Relaxed structures from a DFT study of these cases:
- an O vacancy with added H near the interface of amorphous HfO2 on amorphous Al2O3
- an O vacancy near the interface of amorphous HfO2 on amorphous Al2O3

They can include metastable forms and reference structures, such as a clean host or a free molecule. Learned potentials proposed many of the starting structures, and made any amorphous part.

A periodic cell (Al52HHf40O157, charge +1), relaxed in HSE06:
250
Lattice="11 0 0 0 11 0 0 0 23.3476" pbc="T T T"
Al 7.789 5.732 -0.002
Al 3.311 7.169 0.027
O 0.756 4.521 0.154
Hf 0.053 6.558 0.248
Hf 1.189 9.503 0.334
Hf 4.696 2.294 0.439
O 2.41 0.176 0.535
O 9.672 3.083 0.511
O 3.766 5.46 0.532
O 7.131 7.256 0.631
Hf 8.168 1.845 0.797
Hf 4.511 9.999 0.978
O 10.057 8.237 1.148
Hf 8.067 8.943 1.058
O 1.742 7.615 1.178
O 4.415 7.829 1.343
O 8.583 10.988 1.467
O 7.466 4.987 1.602
O 0.981 1.947 1.672
O 6.319 9.821 1.782
Hf 5.359 5.816 1.851
O 4.406 1.134 2.002
O 5.061 3.748 1.959
O 10.179 5.644 2.017
Hf 0.055 3.771 2.139
O 0.875 9.877 2.345
O 7.061 1.767 2.631
Hf 2.333 0.718 2.735
O 3.429 9.931 2.667
O 1.636 4.421 3.026
Hf 2.897 8.003 3.09
Hf 10.659 8.359 3.142
O 8.446 9.037 3.151
Hf 8.443 5.287 3.338
O 3.909 6.286 3.338
Hf 7.383 10.883 3.339
O 9.53 3.499 3.534
O 6.595 6.473 3.504
Hf 5.279 2.622 3.668
O 1.171 7.205 3.716
O 3.451 1.837 4.107
O 9.438 6.991 4.186
O 7.073 3.987 4.338
O 1.239 0.848 4.426
O 8.939 0.558 4.484
O 4.505 4.246 4.574
Hf 2.596 5.127 4.562
Hf 7.486 7.962 4.74
O 6.347 9.752 4.703
Hf 8.371 2.51 5.039
O 3.239 8.464 5.006
O 10.766 9.158 4.992
O 6.438 1.596 5.198
Hf 10.741 0.119 5.473
O 1.86 3.522 5.548
Hf 5.778 5.571 5.528
O 7.797 6.046 5.693
O 5.762 7.574 5.861
Hf 2.597 1.613 6.045
Hf 4.658 9.303 6.029
O 4.168 0.267 6.074
O 1.421 6.09 6.065
Hf 10.58 7.214 6.089
O 10.261 2.064 6.164
O 10.125 5.143 6.154
O 8.545 8.661 6.242
O 3.881 5.659 6.634
O 1.384 0.031 6.818
O 4.273 2.789 6.812
O 8.159 3.205 6.895
Hf 0.691 4.184 7.043
Hf 5.612 1.294 7.242
O 6.327 5.012 7.421
O 0.947 8.219 7.354
O 9.876 10.672 7.419
Hf 8.445 5.138 7.466
O 7.683 0.89 7.627
Hf 7.908 9.893 7.608
Hf 2.612 6.992 7.656
O 5.867 10.17 7.673
O 1.614 2.463 7.818
O 9.582 6.971 7.846
O 3.731 8.715 7.884
Hf 9.429 1.832 8.075
Hf 4.655 4.202 8.206
O 10.118 3.832 8.416
Hf 0.626 9.977 8.361
O 1.551 5.399 8.454
O 3.87 0.879 8.611
O 5.856 2.681 8.915
O 4.129 5.951 9.285
O 10.998 0.863 9.376
O 8.388 9.277 9.381
Hf 4.316 10.086 9.442
O 8.402 5.479 9.531
Hf 2.193 1.71 9.62
O 3.273 3.534 9.619
O 2.112 10.406 9.714
Hf 9.407 7.361 9.854
O 0.012 8.69 9.919
O 8.887 2.241 10.006
O 5.776 8.559 9.985
O 2.311 7.32 10.085
Hf 2.309 5.212 10.308
O 5.883 0.09 10.4
O 0.89 3.792 10.542
Hf 9.639 4.088 10.472
Hf 4.474 7.322 10.787
Hf 5.49 2.182 10.886
O 10.484 6.044 11.001
Hf 7.229 9.704 11.066
O 3.667 1.436 11.203
O 3.632 9.114 11.24
Hf 10.198 0.921 11.309
Hf 1.515 8.991 11.344
O 8.283 7.851 11.436
O 5.136 3.98 11.538
O 1.269 1.477 11.623
O 8.315 0.271 11.768
O 10.192 2.818 12.097
H 8.386 4.4 12.055
O 3.354 5.944 12.113
O 5.911 6.683 12.142
O 10.983 10.16 12.096
Al 0.906 3.22 12.236
Al 2.746 1.211 12.726
O 6.496 1.947 12.674
Al 10.694 6.263 12.738
Al 5.205 5.184 12.756
O 1.044 7.484 12.805
Al 7.422 7.334 12.921
O 6.874 9.133 12.991
O 0.749 4.861 13.078
O 2.127 10.44 13.224
Al 8.104 1.304 13.326
O 2.272 2.935 13.362
O 9.005 6.272 13.48
O 9.854 0.79 13.647
Al 2.516 6.69 13.563
O 4.229 0.654 13.662
Al 8.3 4.534 13.917
O 6.546 4.562 13.872
Al 0.336 10.691 13.871
O 3.498 8.133 13.994
Al 5.652 1.507 14.172
O 8.623 2.819 14.256
Al 3.587 10.006 14.262
O 4.503 5.678 14.404
O 7.04 0.442 14.573
Al 1.573 4.095 14.686
O 6.744 7.299 14.714
Al 6.833 9.675 14.671
O 0.885 1.206 14.883
Al 10.224 2.137 14.891
Al 4.886 7.479 14.961
O 2.038 5.842 15.071
O 5.153 9.449 15.24
O 10.812 9.64 15.196
O 10.862 3.826 15.296
Al 5.499 4.482 15.282
O 5.285 2.693 15.482
O 8.219 9.147 15.637
O 8.417 5.191 15.781
O 3.105 10.815 15.788
Al 8.207 7.271 15.869
Al 2.208 1.346 16.034
O 2.431 3.192 15.993
O 9.996 7.063 16.147
O 9.655 1.215 16.298
Al 10.26 5.182 16.406
Al 9.309 10.408 16.354
Al 0.057 8.45 16.487
O 4.301 7.206 16.607
Al 2.33 6.258 16.82
O 5.887 4.875 16.954
Al 4.312 10.285 17.035
O 1.631 7.916 17.148
Al 5.562 2.305 17.259
O 0.749 5.497 17.324
O 7.279 2.846 17.41
Al 7.684 4.684 17.371
O 5.383 0.619 17.521
O 7.364 7.109 17.461
Al 8.56 1.659 17.573
O 10.358 9.69 17.618
O 8.03 10.991 17.606
O 2.533 1.536 17.74
Al 2.564 3.371 17.788
Al 5.608 7.541 17.758
O 9.595 4.399 17.924
O 3.21 5.141 17.919
O 5.487 9.25 17.942
O 2.934 10.063 18.212
O 4.439 3.13 18.437
Al 4.916 4.943 18.501
Al 6.756 10.319 18.605
Al 2.092 8.65 18.699
O 1.17 3.525 18.927
Al 0.184 5.035 19.005
O 9.171 2.059 19.148
O 7.641 5.136 19.109
O 5.314 6.568 19.164
Al 10.683 10.375 19.226
Al 2.678 0.507 19.26
Al 7.992 7.011 19.266
O 7.571 8.905 19.437
O 0.849 0.638 19.534
O 9.707 6.939 19.506
Al 8.831 3.845 19.604
O 0.668 8.995 19.685
O 1.111 6.262 19.953
O 3.051 7.923 19.951
O 6.693 0.436 20.092
Al 0.983 2.307 20.193
O 2.738 1.997 20.289
O 5.343 4.444 20.292
Al 3.963 3.213 20.422
O 9.446 10.777 20.387
Al 8.262 1.272 20.52
O 10.288 4.236 20.54
Al 10.994 7.561 20.461
O 3.777 10.652 20.535
Al 2.685 6.319 20.787
O 7.834 3.035 20.852
Al 5.735 6.116 20.984
O 7.251 7.039 20.983
O 2.971 4.542 21.129
Al 3.977 8.896 21.146
Al 7.236 8.783 21.155
Al 5.281 0.313 21.259
O 5.064 2.258 21.44
O 5.65 9.399 21.548
Al 6.392 3.502 21.644
O 4.323 6.978 21.717
O 0.481 2.422 21.91
Al 9.543 10.64 22.13
O 0.075 8.086 22.173
O 8.484 1.026 22.304
Al 10.385 3.881 22.351
O 6.426 5.118 22.395
O 1.942 6.358 22.437
O 8.376 9.328 22.415
O 9.45 5.542 22.726
O 3.118 8.977 22.788
Al 2.51 4.578 22.907
O 0.077 10.957 22.884
O 5.164 0.405 23.037
O 2.829 2.815 23.236
Al 1.348 1.57 23.282
O 6.624 2.742 23.303

A periodic cell (Al52HHf40O157, net moment 1 μB), relaxed in HSE06:
250
Lattice="11 0 0 0 11 0 0 0 23.3476" pbc="T T T"
Al 3.314 7.175 0.02
O 0.765 4.529 0.154
Hf 0.05 6.565 0.25
Hf 1.196 9.52 0.344
Hf 4.705 2.3 0.44
O 2.413 0.188 0.523
O 9.683 3.075 0.512
O 3.766 5.468 0.526
O 7.142 7.275 0.598
Hf 8.176 1.844 0.805
Hf 4.523 10.004 0.972
Hf 8.072 8.952 1.089
O 1.748 7.623 1.156
O 10.056 8.233 1.156
O 4.426 7.833 1.332
O 8.596 10.989 1.473
O 7.463 4.991 1.581
O 1.008 1.961 1.682
O 6.32 9.834 1.8
Hf 5.344 5.819 1.869
O 4.403 1.144 1.996
O 5.059 3.757 1.96
O 10.18 5.642 2.007
Hf 0.082 3.787 2.16
O 0.865 9.881 2.342
O 7.054 1.762 2.607
O 3.415 9.937 2.626
Hf 2.353 0.735 2.753
O 1.633 4.434 3.071
Hf 2.892 8.001 3.065
Hf 10.651 8.366 3.158
O 8.44 9.037 3.169
Hf 8.431 5.269 3.317
O 3.893 6.279 3.319
Hf 7.39 10.897 3.377
O 9.545 3.494 3.53
O 6.606 6.466 3.497
Hf 5.301 2.638 3.672
O 1.168 7.22 3.696
O 3.493 1.829 4.134
O 9.415 6.963 4.187
O 7.099 3.972 4.335
O 1.265 0.865 4.438
O 8.969 0.572 4.479
O 4.527 4.239 4.616
Hf 2.618 5.157 4.627
Hf 7.464 7.928 4.746
O 6.368 9.749 4.733
O 3.24 8.544 4.935
O 10.76 9.169 4.986
O 6.459 1.564 5.148
Hf 8.394 2.518 5.056
Hf 10.771 0.12 5.485
O 1.906 3.517 5.573
Hf 5.724 5.552 5.671
O 7.744 6.048 5.782
O 5.759 7.583 5.869
O 1.33 6.059 6.048
Hf 4.645 9.284 6.029
O 4.178 0.266 6.098
Hf 2.63 1.634 6.095
Hf 10.521 7.184 6.097
O 10.285 2.088 6.171
O 10.054 5.103 6.154
O 8.579 8.607 6.233
O 3.814 5.86 6.478
O 1.416 0.027 6.814
O 8.11 3.184 6.912
O 4.336 2.812 6.998
Hf 0.637 4.131 7.019
Hf 5.647 1.24 7.203
O 0.905 8.204 7.328
O 9.905 10.635 7.412
O 7.726 0.827 7.504
Hf 8.424 5.111 7.517
O 6.274 5.008 7.553
Hf 7.929 9.841 7.587
Hf 2.551 6.954 7.676
O 5.886 10.118 7.689
O 1.605 2.426 7.825
O 3.695 8.702 7.838
O 9.569 6.925 7.872
Hf 9.43 1.801 8.082
O 10.075 3.804 8.415
O 1.498 5.33 8.404
Hf 0.663 9.954 8.362
Hf 4.834 4.038 8.621
O 3.881 0.802 8.7
O 5.988 2.376 8.928
O 4.082 5.913 9.283
O 0.02 0.821 9.362
O 8.384 9.234 9.376
Hf 4.273 9.929 9.431
Hf 2.186 1.686 9.633
O 8.386 5.479 9.605
O 3.152 3.536 9.696
O 2.131 10.34 9.75
O 2.215 7.328 9.916
Hf 9.463 7.34 9.861
O 10.983 8.733 9.913
O 8.889 2.134 9.989
O 5.785 8.452 10.025
Hf 2.1 5.255 10.316
O 5.848 10.935 10.446
Hf 9.591 4.043 10.522
O 0.785 3.708 10.551
O 5.546 3.982 10.791
Hf 5.554 1.884 10.856
O 10.717 6.082 10.864
Hf 4.525 7.118 10.852
Hf 7.244 9.579 11.069
O 3.627 8.937 11.236
Hf 10.18 0.827 11.282
O 3.678 1.494 11.257
Hf 1.505 8.875 11.351
O 8.41 7.852 11.509
O 1.249 1.414 11.609
O 8.239 0.248 11.775
H 8.052 4.192 11.822
Al 6.497 4.707 12.024
O 3.215 5.965 11.996
O 6.177 6.45 11.985
O 10.121 2.68 12.135
O 10.968 10.098 12.119
Al 0.85 3.136 12.236
Al 2.72 1.18 12.738
O 6.455 2.088 12.673
Al 10.737 6.147 12.661
O 1.077 7.406 12.809
Al 7.481 7.291 12.967
O 6.821 9.048 12.996
O 0.786 4.769 13.06
O 2.111 10.442 13.231
Al 8.111 1.314 13.306
O 2.218 2.844 13.385
O 9.04 6.213 13.472
O 4.241 0.623 13.645
Al 2.684 6.605 13.6
O 9.802 0.716 13.694
O 6.69 4.597 13.803
Al 0.315 10.655 13.871
O 3.505 8.174 14.01
Al 8.451 4.551 14.13
Al 5.615 1.538 14.169
O 8.615 2.799 14.279
Al 3.561 9.999 14.264
O 7.002 0.461 14.493
O 4.418 5.849 14.451
Al 6.814 9.7 14.648
Al 1.541 4.077 14.665
O 6.765 7.278 14.751
O 0.836 1.181 14.909
Al 10.211 2.101 14.899
Al 4.876 7.513 15.01
Al 5.458 4.627 15.09
O 1.979 5.823 15.081
O 10.796 9.632 15.22
O 5.261 2.83 15.345
O 10.803 3.841 15.292
O 5.162 9.475 15.279
O 8.199 9.193 15.629
O 8.429 5.198 15.844
O 3.055 10.8 15.775
Al 8.184 7.35 15.926
Al 2.175 1.333 16.04
O 2.38 3.182 15.992
O 9.958 7.084 16.203
O 9.627 1.223 16.321
Al 9.323 10.421 16.346
Al 10.257 5.194 16.452
Al 0.047 8.454 16.507
O 4.301 7.328 16.681
Al 2.289 6.262 16.807
O 5.866 4.884 16.867
Al 4.34 10.321 16.989
Al 5.512 2.422 17.124
O 1.618 7.924 17.15
O 5.296 0.75 17.258
O 7.253 2.855 17.367
Al 7.635 4.659 17.363
O 0.731 5.513 17.355
O 7.348 7.18 17.504
Al 8.508 1.653 17.574
O 10.346 9.704 17.634
O 8.016 10.978 17.615
O 2.482 1.544 17.746
Al 2.543 3.381 17.778
Al 5.601 7.635 17.814
O 3.19 5.17 17.893
O 9.604 4.384 17.951
O 5.529 9.357 18.013
O 2.966 10.075 18.201
O 4.415 3.169 18.389
Al 4.898 4.984 18.434
Al 2.116 8.665 18.683
Al 6.881 10.251 18.703
O 1.176 3.544 18.948
Al 0.172 5.046 19.035
O 9.137 2.058 19.137
O 7.632 5.134 19.085
Al 2.689 0.513 19.248
O 5.313 6.584 19.165
Al 10.697 10.385 19.237
Al 8.011 6.984 19.282
O 9.73 6.893 19.515
O 7.653 8.87 19.514
O 0.863 0.639 19.562
Al 8.837 3.845 19.597
O 0.679 8.994 19.672
O 3.061 7.935 19.945
O 1.126 6.264 19.961
O 6.705 0.441 20.084
Al 1.012 2.314 20.204
O 2.765 2.006 20.274
O 5.359 4.443 20.252
Al 3.985 3.228 20.387
O 9.453 10.791 20.391
Al 8.268 1.286 20.531
Al 0.011 7.562 20.459
O 3.786 10.658 20.534
O 10.284 4.23 20.553
Al 2.699 6.326 20.783
O 7.846 3.048 20.86
Al 5.724 6.097 20.974
O 7.258 6.996 20.995
O 2.995 4.55 21.121
Al 3.983 8.905 21.142
Al 7.249 8.73 21.221
Al 5.287 0.323 21.251
O 5.076 2.26 21.416
O 5.666 9.393 21.533
Al 6.395 3.499 21.64
O 4.329 6.982 21.71
O 0.501 2.429 21.915
Al 9.542 10.64 22.137
O 0.068 8.09 22.167
O 8.478 1.023 22.306
Al 10.389 3.882 22.364
O 6.404 5.109 22.392
O 1.948 6.363 22.427
O 8.388 9.326 22.437
O 9.447 5.542 22.726
O 3.131 8.985 22.781
Al 2.518 4.587 22.898
O 0.073 10.959 22.887
O 5.173 0.41 23.027
O 2.843 2.826 23.23
Al 1.365 1.586 23.292
O 6.63 2.738 23.296
Al 7.778 5.739 23.327

A periodic cell (Al52HHf40O157, charge -1), relaxed in HSE06:
250
Lattice="11 0 0 0 11 0 0 0 23.3476" pbc="T T T"
O 0.789 4.523 0.147
Hf 0.08 6.556 0.241
Hf 1.217 9.499 0.32
Hf 4.727 2.326 0.444
O 2.436 0.173 0.514
O 9.703 3.077 0.5
O 3.799 5.453 0.505
O 7.163 7.264 0.617
Hf 8.188 1.854 0.791
Hf 4.539 9.998 0.93
O 1.782 7.607 1.135
O 10.075 8.228 1.147
Hf 8.09 8.95 1.053
O 4.448 7.824 1.31
O 8.613 10.997 1.466
O 7.486 4.978 1.555
O 1.024 1.945 1.679
O 6.338 9.834 1.763
Hf 5.361 5.832 1.864
O 4.402 1.182 2.005
O 5.081 3.776 1.976
O 10.204 5.64 2.004
Hf 0.093 3.774 2.15
O 0.913 9.834 2.34
O 7.054 1.76 2.609
O 3.462 9.944 2.6
Hf 2.372 0.727 2.753
Hf 2.898 8.015 3.032
O 1.643 4.419 3.063
O 8.443 9.03 3.146
Hf 10.666 8.338 3.152
Hf 8.437 5.259 3.285
O 3.9 6.294 3.317
Hf 7.406 10.89 3.341
O 9.55 3.484 3.515
O 6.62 6.466 3.477
Hf 5.286 2.646 3.686
O 1.191 7.189 3.665
O 3.477 1.84 4.142
O 9.397 6.95 4.183
O 7.114 3.992 4.33
O 1.254 0.867 4.433
O 8.943 0.588 4.498
O 4.506 4.249 4.633
Hf 2.583 5.195 4.623
Hf 7.438 7.937 4.723
O 6.37 9.773 4.713
O 3.194 8.601 4.9
O 10.741 9.181 4.953
Hf 8.372 2.536 5.07
O 6.431 1.619 5.196
Hf 10.758 0.124 5.481
O 1.893 3.537 5.58
Hf 5.666 5.582 5.689
O 7.687 6.097 5.829
O 5.715 7.616 5.819
O 1.241 6.07 6.03
Hf 4.6 9.305 6.016
O 4.159 0.291 6.085
Hf 2.603 1.642 6.107
Hf 10.411 7.179 6.112
O 10.264 2.11 6.199
O 9.985 5.084 6.162
O 8.572 8.607 6.212
O 3.75 5.942 6.433
O 1.376 0.027 6.824
O 8.078 3.179 6.939
Hf 0.592 4.115 7.006
O 4.302 2.829 7.05
Hf 5.605 1.254 7.243
O 0.808 8.23 7.298
O 9.857 10.664 7.391
Hf 8.358 5.112 7.524
O 7.679 0.845 7.585
O 6.2 5.004 7.554
Hf 2.427 6.988 7.64
Hf 7.885 9.858 7.556
O 5.848 10.115 7.659
O 1.563 2.418 7.831
O 3.637 8.702 7.808
O 9.513 6.909 7.895
Hf 9.398 1.809 8.112
O 1.551 5.261 8.349
Hf 0.581 9.962 8.377
O 10.039 3.828 8.463
O 3.826 0.769 8.656
Hf 4.815 4.027 8.694
O 5.946 2.379 9.001
O 8.325 9.277 9.336
O 10.971 0.822 9.377
O 4.104 5.911 9.383
Hf 4.22 9.892 9.423
Hf 2.181 1.637 9.614
O 8.306 5.461 9.581
O 3.12 3.502 9.716
O 2.074 10.331 9.734
O 1.996 7.281 9.798
Hf 9.348 7.348 9.897
O 10.881 8.727 9.906
O 8.897 2.185 10.034
O 5.739 8.47 10.005
Hf 2.148 5.282 10.291
O 5.784 10.956 10.404
Hf 9.581 4.101 10.535
O 0.726 3.876 10.58
Hf 5.535 1.887 10.948
O 5.476 3.973 10.912
Hf 4.6 7.107 10.934
Hf 7.198 9.657 11.047
O 10.345 6.083 11.105
O 3.657 1.442 11.249
O 3.544 8.862 11.165
Hf 10.175 0.909 11.335
Hf 1.414 8.835 11.332
O 8.198 7.881 11.416
O 1.241 1.505 11.587
H 7.928 4.057 11.647
O 8.23 0.278 11.784
O 3.137 6.08 11.968
Al 6.496 4.691 12.12
O 6.164 6.435 12.075
O 10.974 10.145 12.065
O 10.151 2.801 12.165
Al 0.882 3.264 12.255
Al 2.689 1.187 12.749
O 6.446 2.012 12.751
O 0.897 7.484 12.815
Al 10.4 6.138 12.953
Al 7.393 7.457 12.994
O 6.69 9.152 12.951
O 0.921 4.923 13.084
O 2.106 10.407 13.209
Al 8.098 1.213 13.403
O 2.242 2.88 13.371
Al 2.35 6.616 13.503
O 4.197 0.617 13.651
O 9.855 0.702 13.65
O 6.819 4.518 13.849
O 8.936 7.134 13.818
Al 0.336 10.612 13.861
O 3.437 8.076 13.992
Al 8.643 4.408 14.086
Al 5.615 1.419 14.226
Al 3.534 9.957 14.28
O 8.628 2.657 14.377
O 4.493 5.602 14.457
O 6.992 0.344 14.552
Al 1.622 4.102 14.681
Al 6.738 9.545 14.716
O 6.581 7.456 14.758
O 0.9 1.16 14.858
Al 10.279 2.055 14.908
Al 4.755 7.277 14.937
Al 5.571 4.468 15.125
O 2.027 5.856 15.109
O 10.832 9.617 15.23
O 10.906 3.766 15.316
O 5.054 9.545 15.297
O 5.344 2.679 15.452
Al 8.366 7.289 15.628
O 8.205 9.174 15.659
O 8.531 5.172 15.793
O 3.044 10.814 15.79
Al 2.198 1.343 16.034
O 2.46 3.176 15.987
O 10.085 7.04 16.242
O 9.738 1.173 16.344
Al 10.353 5.185 16.434
Al 9.321 10.382 16.377
Al 0.101 8.441 16.522
O 4.255 7.203 16.64
Al 2.418 6.274 16.825
O 5.918 4.854 16.877
Al 4.353 10.272 16.956
Al 5.629 2.329 17.23
O 1.666 7.914 17.178
O 0.852 5.454 17.346
O 7.342 2.885 17.422
Al 7.694 4.814 17.352
O 7.447 7.032 17.372
O 5.408 0.632 17.496
O 8.053 0.022 17.615
Al 8.61 1.681 17.566
O 10.378 9.677 17.648
O 2.538 1.542 17.742
Al 5.686 7.527 17.659
Al 2.595 3.378 17.773
O 5.542 9.238 17.878
O 9.685 4.437 17.971
O 3.253 5.134 17.957
O 3.007 10.063 18.203
O 4.486 3.12 18.415
Al 4.97 4.945 18.444
Al 6.757 10.34 18.566
Al 2.153 8.662 18.693
O 1.229 3.505 18.957
Al 0.246 5.002 19.006
O 9.229 2.062 19.146
O 7.685 5.158 19.114
O 5.402 6.575 19.1
Al 2.732 0.502 19.237
Al 8.02 7.045 19.22
Al 10.727 10.369 19.236
O 7.57 8.922 19.406
O 9.714 7.031 19.542
O 0.901 0.621 19.551
Al 8.871 3.856 19.579
O 0.74 9.008 19.702
O 3.101 7.908 19.934
O 1.128 6.258 19.956
O 6.72 0.437 20.085
Al 1.046 2.281 20.204
O 2.799 1.977 20.292
O 5.376 4.455 20.252
Al 4.01 3.216 20.374
O 9.482 10.779 20.389
Al 8.295 1.277 20.498
Al 0.037 7.578 20.46
O 3.829 10.641 20.523
O 10.318 4.238 20.552
O 7.862 3.036 20.822
Al 2.72 6.303 20.754
Al 5.787 6.123 20.924
O 7.285 7.064 20.967
O 3.009 4.53 21.111
Al 7.27 8.802 21.131
Al 4.026 8.887 21.125
Al 5.314 0.331 21.254
O 5.103 2.273 21.419
Al 6.425 3.511 21.615
O 5.688 9.408 21.577
O 4.371 6.971 21.687
O 0.526 2.415 21.913
Al 9.564 10.652 22.132
O 0.121 8.099 22.18
O 8.501 1.036 22.294
Al 10.418 3.878 22.346
O 6.466 5.127 22.345
O 1.979 6.35 22.407
O 8.404 9.337 22.408
O 9.48 5.549 22.722
O 3.154 8.973 22.761
Al 2.539 4.577 22.881
O 0.091 10.958 22.898
O 5.191 0.44 23.034
O 2.859 2.82 23.234
Al 1.387 1.572 23.288
O 6.653 2.764 23.289
Al 7.807 5.749 23.308
Al 3.35 7.16 23.336
